Relaxed surfaces of Bi2NiO4 (P4/ncc)

Miller indices refer to the conventional cell with roughly a = 8.4 Å, c = 5.8 Å. A slab's termination, or an adsorbate's site, needn't be the most stable one. Unless it was free, the lattice is the bulk crystal's, which may come from another functional.

A (001) slab with OH added as an adsorbate (16 Bi, 1 H, 8 Ni and 33 O atoms, net moment 1 μB), relaxed in r2SCAN with the first 28 atoms held:
58
Lattice="8.2988 0 0 0 8.2988 0 0 0 25.373" pbc="T T F"
Ni 2.075 2.075 6.084
O 2.735 0.322 6.167
O 0.322 1.415 6.167
O 3.827 2.735 6.167
O 1.415 3.827 6.167
Bi 4.63 0.703 6.95
Bi 7.818 3.446 6.95
Bi 3.446 4.63 6.95
Bi 0.703 7.818 6.95
O 5.431 4.535 8.015
O 7.914 5.431 8.015
Ni 6.224 6.224 8.044
O 4.535 7.018 8.015
O 7.018 7.914 8.015
O 1.225 0.384 8.906
O 3.765 1.225 8.906
Ni 2.075 2.075 8.869
O 0.384 2.925 8.906
O 2.925 3.765 8.906
Bi 7.531 0.632 9.922
Bi 4.917 3.518 9.922
Bi 0.632 4.917 9.922
Bi 3.518 7.531 9.922
O 7.056 4.556 10.912
O 4.556 5.392 10.912
O 7.892 7.056 10.912
O 5.392 7.892 10.912
Ni 6.224 6.224 10.977
O 2.942 0.413 11.934
O 0.422 1.197 11.92
Ni 2.07 2.062 11.878
O 1.235 3.736 11.937
O 3.735 2.923 11.955
Bi 4.804 0.789 12.93
Bi 3.343 4.789 12.94
Bi 7.644 3.464 12.96
Bi 0.744 7.625 12.962
O 7.87 5.419 13.842
O 5.361 4.555 13.951
Ni 6.224 6.24 14.01
O 4.528 7.1 13.966
O 7.077 7.921 13.952
O 1.299 0.413 14.832
O 3.786 1.305 14.829
Ni 2.105 2.089 14.769
O 0.438 2.913 14.786
O 2.891 3.774 14.85
Bi 7.661 0.567 15.942
Bi 4.87 3.674 15.91
Bi 3.641 7.655 15.904
Bi 0.643 4.576 16.169
O 6.871 4.548 16.609
O 4.508 5.613 16.601
Ni 6.259 6.287 16.612
O 5.571 8.016 16.629
O 7.971 6.958 16.702
O 0.885 2.859 17.484
H 0.607 3.051 18.387

A (001) slab with OH added as an adsorbate (16 Bi, 1 H, 8 Ni and 33 O atoms, net moment 1 μB), relaxed in r2SCAN with the first 28 atoms held:
58
Lattice="8.2988 0 0 0 8.2988 0 0 0 25.373" pbc="T T F"
Ni 2.075 2.075 6.084
O 2.735 0.322 6.167
O 0.322 1.415 6.167
O 3.827 2.735 6.167
O 1.415 3.827 6.167
Bi 4.63 0.703 6.95
Bi 7.818 3.446 6.95
Bi 3.446 4.63 6.95
Bi 0.703 7.818 6.95
O 5.431 4.535 8.015
O 7.914 5.431 8.015
Ni 6.224 6.224 8.044
O 4.535 7.018 8.015
O 7.018 7.914 8.015
O 1.225 0.384 8.906
O 3.765 1.225 8.906
Ni 2.075 2.075 8.869
O 0.384 2.925 8.906
O 2.925 3.765 8.906
Bi 7.531 0.632 9.922
Bi 4.917 3.518 9.922
Bi 0.632 4.917 9.922
Bi 3.518 7.531 9.922
O 7.056 4.556 10.912
O 4.556 5.392 10.912
O 7.892 7.056 10.912
O 5.392 7.892 10.912
Ni 6.224 6.224 10.977
Ni 2.043 2.066 11.929
O 3.697 2.915 11.934
O 2.895 0.413 11.965
O 0.394 1.216 11.984
O 1.194 3.713 11.958
Bi 3.375 4.821 12.912
Bi 4.772 0.767 12.952
Bi 7.598 3.41 12.961
Bi 0.718 7.639 12.988
O 5.286 4.505 13.967
O 7.897 5.332 13.985
Ni 6.181 6.204 14.049
O 4.471 7.102 13.977
O 7.062 7.929 14.001
O 2.773 3.805 14.73
O 3.754 1.324 14.821
O 0.305 2.806 14.829
O 1.29 0.361 14.89
Ni 2.031 2.083 14.874
Bi 3.628 7.618 15.937
Bi 7.582 0.455 15.978
Bi 4.629 3.623 15.974
Bi 0.45 4.725 15.998
O 6.793 4.423 16.679
O 4.392 5.593 16.665
Ni 6.175 6.183 16.726
O 7.933 6.827 16.696
O 5.551 7.96 16.679
O 2.228 2.599 16.842
H 2.127 1.945 17.543

A (001) slab with OH added as an adsorbate (16 Bi, 1 H, 8 Ni and 33 O atoms, net moment 1 μB), relaxed in r2SCAN with the first 28 atoms held:
58
Lattice="8.2988 0 0 0 8.2988 0 0 0 25.373" pbc="T T F"
Ni 2.075 2.075 6.084
O 2.735 0.322 6.167
O 0.322 1.415 6.167
O 3.827 2.735 6.167
O 1.415 3.827 6.167
Bi 4.63 0.703 6.95
Bi 7.818 3.446 6.95
Bi 3.446 4.63 6.95
Bi 0.703 7.818 6.95
O 5.431 4.535 8.015
O 7.914 5.431 8.015
Ni 6.224 6.224 8.044
O 4.535 7.018 8.015
O 7.018 7.914 8.015
O 1.225 0.384 8.906
O 3.765 1.225 8.906
Ni 2.075 2.075 8.869
O 0.384 2.925 8.906
O 2.925 3.765 8.906
Bi 7.531 0.632 9.922
Bi 4.917 3.518 9.922
Bi 0.632 4.917 9.922
Bi 3.518 7.531 9.922
O 7.056 4.556 10.912
O 4.556 5.392 10.912
O 7.892 7.056 10.912
O 5.392 7.892 10.912
Ni 6.224 6.224 10.977
O 2.899 0.406 11.949
Ni 2.041 2.069 11.888
O 3.704 2.926 11.914
O 0.379 1.23 11.982
O 1.192 3.737 11.967
Bi 3.323 4.819 12.871
Bi 4.764 0.773 12.964
Bi 7.614 3.37 12.963
Bi 0.778 7.64 13.027
O 5.274 4.579 13.998
O 7.796 5.34 14.045
O 4.515 7.151 14.012
O 7.067 7.902 14.036
Ni 6.157 6.247 14.097
O 3.693 1.352 14.779
Ni 2.003 2.117 14.769
O 0.303 2.857 14.828
O 2.791 3.786 14.79
O 1.256 0.447 14.862
O 2.048 6.245 15.042
H 2.577 5.431 15.138
Bi 4.728 3.693 15.941
Bi 7.563 0.491 15.984
Bi 0.402 4.808 16.024
Bi 3.465 7.756 15.992
O 4.345 5.661 16.627
O 5.573 8.014 16.621
O 6.669 4.502 16.69
Ni 6.106 6.259 16.669
O 7.88 6.833 16.704

A (001) slab (16 Bi, 8 Ni and 32 O atoms), relaxed in r2SCAN with the first 28 atoms held:
56
Lattice="8.2988 0 0 0 8.2988 0 0 0 25.373" pbc="T T F"
Ni 2.075 2.075 6.084
O 2.735 0.322 6.167
O 0.322 1.415 6.167
O 3.827 2.735 6.167
O 1.415 3.827 6.167
Bi 4.63 0.703 6.95
Bi 7.818 3.446 6.95
Bi 3.446 4.63 6.95
Bi 0.703 7.818 6.95
O 5.431 4.535 8.015
O 7.914 5.431 8.015
Ni 6.224 6.224 8.044
O 4.535 7.018 8.015
O 7.018 7.914 8.015
O 1.225 0.384 8.906
O 3.765 1.225 8.906
Ni 2.075 2.075 8.869
O 0.384 2.925 8.906
O 2.925 3.765 8.906
Bi 7.531 0.632 9.922
Bi 4.917 3.518 9.922
Bi 0.632 4.917 9.922
Bi 3.518 7.531 9.922
O 7.056 4.556 10.912
O 4.556 5.392 10.912
O 7.892 7.056 10.912
O 5.392 7.892 10.912
Ni 6.224 6.224 10.977
Ni 2.075 2.075 11.896
O 2.909 0.408 11.962
O 0.408 1.24 11.96
O 3.741 2.909 11.962
O 1.24 3.742 11.96
Bi 4.783 0.77 12.95
Bi 7.664 3.381 12.949
Bi 3.38 4.784 12.95
Bi 0.768 7.665 12.949
O 5.369 4.536 13.971
O 7.911 5.372 13.97
Ni 6.223 6.225 14.009
O 4.536 7.078 13.972
O 7.077 7.915 13.972
Ni 2.074 2.076 14.825
O 1.285 0.385 14.853
O 3.767 1.288 14.853
O 0.382 2.865 14.852
O 2.862 3.768 14.854
Bi 7.605 0.48 15.925
Bi 4.842 3.673 15.926
Bi 0.477 4.845 15.924
Bi 3.671 7.606 15.925
O 6.877 4.47 16.705
O 4.468 5.572 16.705
O 7.978 6.879 16.703
O 5.57 7.981 16.703
Ni 6.224 6.226 16.786

A (001) slab (16 Bi, 8 Ni and 32 O atoms), relaxed in HSE06+D4 with the first 28 atoms held:
56
Lattice="8.2988 0 0 0 8.2988 0 0 0 25.373" pbc="T T F"
Ni 2.075 2.075 6.084
O 2.735 0.322 6.167
O 0.322 1.415 6.167
O 3.827 2.735 6.167
O 1.415 3.827 6.167
Bi 4.63 0.703 6.95
Bi 7.818 3.446 6.95
Bi 3.446 4.63 6.95
Bi 0.703 7.818 6.95
O 5.431 4.535 8.015
O 7.914 5.431 8.015
Ni 6.224 6.224 8.044
O 4.535 7.018 8.015
O 7.018 7.914 8.015
O 1.225 0.384 8.906
O 3.765 1.225 8.906
Ni 2.075 2.075 8.869
O 0.384 2.925 8.906
O 2.925 3.765 8.906
Bi 7.531 0.632 9.922
Bi 4.917 3.518 9.922
Bi 0.632 4.917 9.922
Bi 3.518 7.531 9.922
O 7.056 4.556 10.912
O 4.556 5.392 10.912
O 7.892 7.056 10.912
O 5.392 7.892 10.912
Ni 6.224 6.224 10.977
O 2.923 0.414 11.93
O 0.414 1.227 11.93
Ni 2.075 2.075 11.862
O 3.735 2.923 11.93
O 1.227 3.735 11.93
Bi 4.775 0.77 12.907
Bi 7.673 3.38 12.907
Bi 3.38 4.775 12.907
Bi 0.77 7.673 12.907
O 5.354 4.544 13.902
O 7.904 5.354 13.902
Ni 6.224 6.224 13.929
O 4.544 7.094 13.902
O 7.094 7.904 13.902
O 1.268 0.387 14.792
O 3.762 1.268 14.792
Ni 2.075 2.075 14.765
O 0.387 2.881 14.792
O 2.881 3.762 14.792
Bi 7.6 0.463 15.839
Bi 4.848 3.686 15.839
Bi 0.463 4.848 15.839
Bi 3.686 7.6 15.839
O 6.884 4.473 16.611
O 4.473 5.564 16.611
O 7.975 6.884 16.611
O 5.564 7.975 16.611
Ni 6.224 6.224 16.729

A (001) slab with OH added as an adsorbate (16 Bi, 1 H, 8 Ni and 33 O atoms, net moment 1 μB), relaxed in HSE06+D4 with the first 28 atoms held:
58
Lattice="8.2988 0 0 0 8.2988 0 0 0 25.373" pbc="T T F"
Ni 2.075 2.075 6.084
O 2.735 0.322 6.167
O 0.322 1.415 6.167
O 3.827 2.735 6.167
O 1.415 3.827 6.167
Bi 4.63 0.703 6.95
Bi 7.818 3.446 6.95
Bi 3.446 4.63 6.95
Bi 0.703 7.818 6.95
O 5.431 4.535 8.015
O 7.914 5.431 8.015
Ni 6.224 6.224 8.044
O 4.535 7.018 8.015
O 7.018 7.914 8.015
O 1.225 0.384 8.906
O 3.765 1.225 8.906
Ni 2.075 2.075 8.869
O 0.384 2.925 8.906
O 2.925 3.765 8.906
Bi 7.531 0.632 9.922
Bi 4.917 3.518 9.922
Bi 0.632 4.917 9.922
Bi 3.518 7.531 9.922
O 7.056 4.556 10.912
O 4.556 5.392 10.912
O 7.892 7.056 10.912
O 5.392 7.892 10.912
Ni 6.224 6.224 10.977
O 2.914 0.418 11.92
O 0.403 1.2 11.944
Ni 2.046 2.065 11.861
O 3.693 2.933 11.892
O 1.179 3.708 11.914
Bi 4.762 0.773 12.896
Bi 7.611 3.396 12.898
Bi 3.361 4.805 12.86
Bi 0.729 7.65 12.928
O 5.257 4.51 13.904
O 7.886 5.297 13.919
O 4.482 7.131 13.914
O 7.094 7.914 13.932
Ni 6.182 6.2 13.966
O 2.771 3.782 14.671
O 1.295 0.372 14.823
O 3.736 1.324 14.753
O 0.321 2.797 14.757
Ni 2.031 2.079 14.856
Bi 7.589 0.429 15.894
Bi 4.638 3.644 15.885
Bi 0.423 4.707 15.913
Bi 3.651 7.629 15.859
O 6.79 4.395 16.586
O 4.381 5.594 16.559
O 7.946 6.818 16.596
O 5.555 7.979 16.587
Ni 6.174 6.18 16.707
O 2.2 2.561 16.786
H 2.092 1.886 17.459
